Relaxed structures: R-3m TlSbTe2(0001) on F-43m GaAs(111)B

6 cells of TlSbTe2(0001) on 8 of GaAs(111)B, with [1-100] along [10-1]; the film is strained by +3.7% and +3.7% in the plane and −5.9% along its normal. The learned potential PET-MAD placed the film on the substrate, for up to three pairs of terminations. DFT then relaxed up to 6 Å on each side of the interface, with the rest of the substrate held and the rest of the film rigid, and the same atoms of each slab alone.

The strained slab of R-3m TlSbTe2(0001) alone (18 Sb, 36 Te and 18 Tl atoms), relaxed in r2SCAN+rVV10:
72
Lattice="7.9899 0 0 0 13.8389 0 0 0 35.84" pbc="T T F"
Tl 2.227 1.264 7.016
Tl 2.225 5.877 7.017
Tl 2.227 10.488 7.018
Te 7.634 1.262 8.883
Te 3.506 3.572 8.903
Te 7.633 5.876 8.884
Te 3.505 8.183 8.904
Te 7.633 10.488 8.885
Te 3.505 12.798 8.903
Sb 0.897 3.575 10.425
Sb 0.895 8.188 10.425
Sb 0.896 12.801 10.424
Sb 4.785 1.258 10.724
Sb 4.785 5.87 10.724
Sb 4.785 10.484 10.724
Te 2.259 1.262 12.24
Te 6.158 3.57 12.215
Te 2.258 5.873 12.241
Te 6.158 8.184 12.215
Te 2.259 10.487 12.241
Te 6.158 12.796 12.215
Tl 7.534 1.258 14.332
Tl 3.539 3.565 14.332
Tl 7.534 5.871 14.332
Tl 3.539 8.178 14.332
Tl 7.534 10.484 14.332
Tl 3.539 12.791 14.332
Te 4.873 1.258 16.352
Te 0.878 3.565 16.352
Te 4.873 5.871 16.352
Te 0.878 8.178 16.352
Te 4.873 10.484 16.352
Te 0.878 12.791 16.352
Sb 2.209 1.258 17.979
Sb 6.204 3.564 17.979
Sb 2.209 5.871 17.979
Sb 6.204 8.177 17.979
Sb 2.209 10.484 17.979
Sb 6.204 12.79 17.979
Te 7.535 1.26 19.6
Te 3.54 3.567 19.6
Te 7.535 5.873 19.6
Te 3.54 8.18 19.6
Te 7.535 10.486 19.6
Te 3.54 12.792 19.6
Tl 4.87 1.258 21.627
Tl 0.875 3.565 21.627
Tl 4.87 5.871 21.627
Tl 0.875 8.178 21.627
Tl 4.87 10.484 21.627
Tl 0.875 12.791 21.627
Te 2.21 1.258 23.647
Te 6.205 3.565 23.647
Te 2.21 5.871 23.647
Te 6.205 8.178 23.647
Te 2.21 10.484 23.647
Te 6.205 12.791 23.647
Sb 7.645 1.252 25.131
Sb 7.645 5.865 25.131
Sb 7.645 10.478 25.131
Sb 3.565 3.567 25.507
Sb 3.565 8.18 25.507
Sb 3.565 12.793 25.507
Te 4.794 1.258 27.04
Te 0.901 3.561 26.961
Te 4.794 5.871 27.04
Te 0.901 8.174 26.961
Te 4.794 10.484 27.04
Te 0.901 12.787 26.961
Tl 2.16 1.257 28.881
Tl 2.16 5.87 28.881
Tl 2.16 10.483 28.881

The interface (56 As, 56 Ga, 18 Sb, 36 Te and 18 Tl atoms), relaxed in r2SCAN+rVV10:
184
Lattice="7.9899 0 0 0 13.8389 0 0 0 60.48" pbc="T T F"
As 5.987 5.761 6.953
As 1.992 12.681 6.953
Ga 5.987 3.704 8.511
Ga 4.208 6.794 8.519
Ga 7.767 6.79 8.521
Ga 1.992 10.624 8.511
Ga 0.213 13.713 8.519
Ga 3.772 13.71 8.521
As 5.984 1.148 9.04
As 1.989 8.068 9.04
Ga 1.994 3.463 9.395
Ga 5.989 10.382 9.395
As 1.994 1.129 9.659
As 4.017 4.624 9.663
As 7.96 4.619 9.66
As 5.988 8.049 9.659
As 0.022 11.543 9.663
As 3.965 11.538 9.66
Ga 5.992 1.155 11.757
Ga 1.997 8.075 11.757
Ga 1.997 1.166 12.081
Ga 0.011 4.606 12.081
Ga 3.985 4.607 12.084
Ga 5.992 8.085 12.081
Ga 4.006 11.526 12.081
Ga 7.98 11.526 12.084
As 0 2.307 12.815
As 3.995 2.307 12.815
As 1.998 5.766 12.815
As 5.992 5.766 12.815
As 0 9.226 12.815
As 3.995 9.226 12.815
As 1.998 12.686 12.815
As 5.992 12.686 12.815
Ga 0 2.307 15.261
Ga 3.995 2.307 15.261
Ga 1.998 5.766 15.261
Ga 5.992 5.766 15.261
Ga 0 9.226 15.261
Ga 3.995 9.226 15.261
Ga 1.998 12.686 15.261
Ga 5.992 12.686 15.261
As 0 0 16.077
As 3.995 0 16.077
As 1.998 3.46 16.077
As 5.992 3.46 16.077
As 0 6.919 16.077
As 3.995 6.919 16.077
As 1.998 10.379 16.077
As 5.992 10.379 16.077
Ga 0 0 18.523
Ga 3.995 0 18.523
Ga 1.998 3.46 18.523
Ga 5.992 3.46 18.523
Ga 0 6.919 18.523
Ga 3.995 6.919 18.523
Ga 1.998 10.379 18.523
Ga 5.992 10.379 18.523
As 1.998 1.153 19.339
As 5.992 1.153 19.339
As 0 4.613 19.339
As 3.995 4.613 19.339
As 1.998 8.073 19.339
As 5.992 8.073 19.339
As 0 11.532 19.339
As 3.995 11.532 19.339
Ga 1.998 1.153 21.785
Ga 5.992 1.153 21.785
Ga 0 4.613 21.785
Ga 3.995 4.613 21.785
Ga 1.998 8.073 21.785
Ga 5.992 8.073 21.785
Ga 0 11.532 21.785
Ga 3.995 11.532 21.785
As 0 2.307 22.601
As 3.995 2.307 22.601
As 1.998 5.766 22.601
As 5.992 5.766 22.601
As 0 9.226 22.601
As 3.995 9.226 22.601
As 1.998 12.686 22.601
As 5.992 12.686 22.601
Ga 3.995 2.311 25.07
Ga 7.988 2.307 25.055
Ga 2.018 5.769 25.054
Ga 5.974 5.777 25.056
Ga -0.001 9.226 25.063
Ga 3.988 9.196 25.052
Ga 1.995 12.702 25.052
Ga 5.998 12.697 25.051
As 0 0.006 25.814
As 1.976 3.474 25.901
As 6.011 3.481 25.899
As 0.005 6.891 25.876
As 3.993 6.915 25.872
As 2.021 10.396 25.872
As 5.96 10.388 25.865
As 3.999 13.821 25.901
Ga 0.002 0.046 28.228
Ga 6.408 10.099 28.243
Ga 3.996 0.54 28.296
Ga 2.439 3.224 28.304
Ga 5.538 3.245 28.3
Ga 3.985 6.873 28.316
Ga 0.011 7.386 28.271
Ga 1.568 10.113 28.253
As 7.969 11.616 29.27
As 1.916 1.118 29.371
As 6.081 1.141 29.357
As 2.065 8.042 29.373
As 5.933 8.015 29.354
As 3.98 4.685 29.458
Tl 7.911 4.536 31.451
Tl 7.919 9.236 31.672
Tl 7.901 13.747 31.811
Te 5.37 4.561 33.431
Te 1.205 2.309 33.502
Te 1.201 6.83 33.495
Te 5.27 9.18 33.543
Te 5.258 13.765 33.547
Te 1.278 11.485 33.616
Sb 6.568 2.293 35.025
Sb 6.587 6.867 35.012
Sb 6.586 11.477 35.095
Sb 2.456 4.543 35.297
Sb 2.531 9.12 35.31
Sb 2.512 13.757 35.326
Te 3.861 2.287 36.843
Te 7.956 4.551 36.848
Te 3.859 6.844 36.844
Te 3.859 11.476 36.839
Te 7.946 9.152 36.87
Te 7.941 13.793 36.876
Tl 1.243 2.249 38.9
Tl 5.238 4.556 38.9
Tl 1.243 6.862 38.9
Tl 5.238 9.169 38.9
Tl 1.243 11.475 38.9
Tl 5.238 13.782 38.9
Te 6.572 2.249 40.919
Te 2.577 4.556 40.919
Te 6.572 6.862 40.919
Te 2.577 9.169 40.919
Te 6.572 11.475 40.919
Te 2.577 13.782 40.919
Sb 3.908 2.249 42.546
Sb 7.903 4.555 42.546
Sb 3.908 6.862 42.546
Sb 7.903 9.168 42.546
Sb 3.908 11.475 42.546
Sb 7.903 13.781 42.546
Te 1.244 2.251 44.167
Te 5.239 4.558 44.167
Te 1.244 6.864 44.167
Te 5.239 9.171 44.167
Te 1.244 11.477 44.167
Te 5.239 13.783 44.167
Tl 6.569 2.249 46.195
Tl 2.574 4.556 46.195
Tl 6.569 6.862 46.195
Tl 2.574 9.169 46.195
Tl 6.569 11.475 46.195
Tl 2.574 13.782 46.195
Te 3.909 2.249 48.214
Te 7.904 4.556 48.214
Te 3.909 6.862 48.214
Te 7.904 9.169 48.214
Te 3.909 11.475 48.214
Te 7.904 13.782 48.214
Sb 5.349 4.549 49.699
Sb 5.349 9.162 49.699
Sb 5.349 13.775 49.699
Sb 1.269 2.252 50.075
Sb 1.269 6.865 50.075
Sb 1.269 11.477 50.075
Te 6.595 2.246 51.528
Te 6.595 6.859 51.528
Te 6.595 11.472 51.528
Te 2.498 4.555 51.608
Te 2.498 9.168 51.608
Te 2.498 13.781 51.608
Tl 7.854 4.554 53.448
Tl 7.854 9.167 53.448
Tl 7.854 13.78 53.448
